Relaxed surfaces of Ti7O13 (P-1)

Miller indices refer to the conventional cell with roughly a = 5.5 Å, b = 7.1 Å, c = 11.3 Å, alpha = 83.7°, beta = 89.5°, gamma = 71.5°. A slab's termination, or an adsorbate's site, needn't be the most stable one. Unless it was free, the lattice is the bulk crystal's, which may come from another functional.

A (103) slab with H2O added as an adsorbate (H2O79Ti42, net moment 6 μB), relaxed in r2SCAN+U with the first 38 atoms held:
123
Lattice="7.1472 0 0 3.0852 19.7128 0 0 0 23.8042" pbc="T T F"
O 3.062 2.652 6.142
O 4.273 5.435 6.24
O 5.696 18.05 6.417
O 5.472 8.118 6.482
O 6.553 10.868 6.623
O 7.613 13.624 6.809
O 8.388 16.41 6.839
O 9.757 19.122 6.866
O 4.299 0.468 7.011
Ti 7.6 18.152 7.009
O 0.678 2.029 7.204
O 5.568 3.076 7.219
Ti 3.696 4.015 7.201
Ti 6.058 1.169 7.39
Ti 2.59 1.425 7.386
O 1.848 4.737 7.381
O 6.697 5.743 7.42
Ti 4.923 6.648 7.433
Ti 4.233 18.279 7.423
O 7.927 8.597 7.53
O 3.118 7.544 7.648
Ti 6.111 9.357 7.616
O 1.964 11.237 7.638
Ti 7.272 3.932 7.655
Ti 7.355 12.012 7.733
Ti 1.312 6.655 7.846
Ti 8.338 14.911 7.818
O 4.231 10.223 7.923
O 2.95 13.896 7.946
Ti 2.48 9.266 8.054
Ti 4.682 14.888 8.11
Ti 3.67 11.993 8.231
O 5.375 12.951 8.248
O 3.972 16.65 8.249
O 4.941 19.558 8.483
O 3.12 2.535 8.668
O 6.596 15.465 8.722
O 4.315 5.182 8.793
O 7.775 18.097 9.031
O 5.634 7.931 9.06
O 5.978 1.008 9.198
O 6.799 10.658 9.152
O 7.899 13.303 9.415
O 7.283 3.837 9.474
O 1.214 6.511 9.697
O 9.028 15.751 9.806
O 2.331 9.246 9.858
O 3.311 12.045 9.981
Ti 6.203 13.838 10.094
O 4.354 14.755 10.092
Ti 7.121 16.683 10.158
O 3.125 18.476 10.322
Ti 2.486 13.888 10.365
O 5.429 17.393 10.406
Ti 8.419 19.317 10.373
O 3.599 0.356 10.54
Ti 3.575 16.618 10.45
O 1.208 1.453 10.605
Ti 4.298 5.002 10.62
Ti 3.044 2.333 10.653
Ti 6.601 2.32 10.67
Ti 4.879 19.391 10.669
O 4.872 3.199 10.757
O 2.506 4.305 10.816
Ti 7.901 5.067 10.897
O 3.758 6.926 10.919
Ti 5.555 7.736 10.878
O 6.065 5.866 10.996
Ti 6.661 10.447 10.967
Ti 2.014 7.678 11.116
O 4.807 9.571 11.241
Ti 2.995 10.521 11.27
O 5.84 12.309 11.351
O 7.299 8.583 11.535
O 6.847 15.156 11.461
O 7.935 17.798 11.567
O 5.959 0.783 11.869
O 8.396 11.035 11.951
O 7.251 3.621 12.139
O 2.342 13.699 12.186
O 3.532 16.417 12.27
O 1.414 6.215 12.41
O 4.859 19.161 12.523
O 2.604 8.935 12.645
O 2.966 2.101 12.651
O 4.267 4.816 12.951
O 5.234 7.618 13.09
O 3.76 11.462 13.099
Ti 5.465 12.352 13.098
Ti 4.458 9.449 13.325
Ti 6.694 15.083 13.281
O 6.18 10.413 13.365
O 4.929 14.139 13.396
Ti 7.852 17.686 13.437
Ti 7.998 9.434 13.465
Ti 8.951 12.342 13.595
Ti 5.962 0.692 13.67
O 7.188 13.112 13.694
Ti 3.064 14.989 13.713
O 6.058 16.806 13.682
O 8.384 15.764 13.799
Ti 3.497 3.195 13.932
Ti 7.173 3.439 13.914
Ti 4.24 17.699 13.872
O 9.608 18.594 13.889
O 7.317 19.596 13.932
Ti 4.919 6.108 13.979
Ti 2.399 0.6 14.099
O 0.516 1.569 14.094
O 5.409 2.615 14.139
Ti 1.464 6.163 14.213
O 1.777 4.194 14.325
O 6.643 5.319 14.487
O 7.955 7.908 14.477
O 8.674 10.708 14.548
O 2.594 13.491 14.712
O 3.263 6.461 14.841
O 3.698 16.236 14.84
O 4.882 18.919 15.072
O 3.015 1.981 15.173
O 3.704 9.15 15.28
H 3.41 8.21 15.352
H 2.903 9.71 15.366
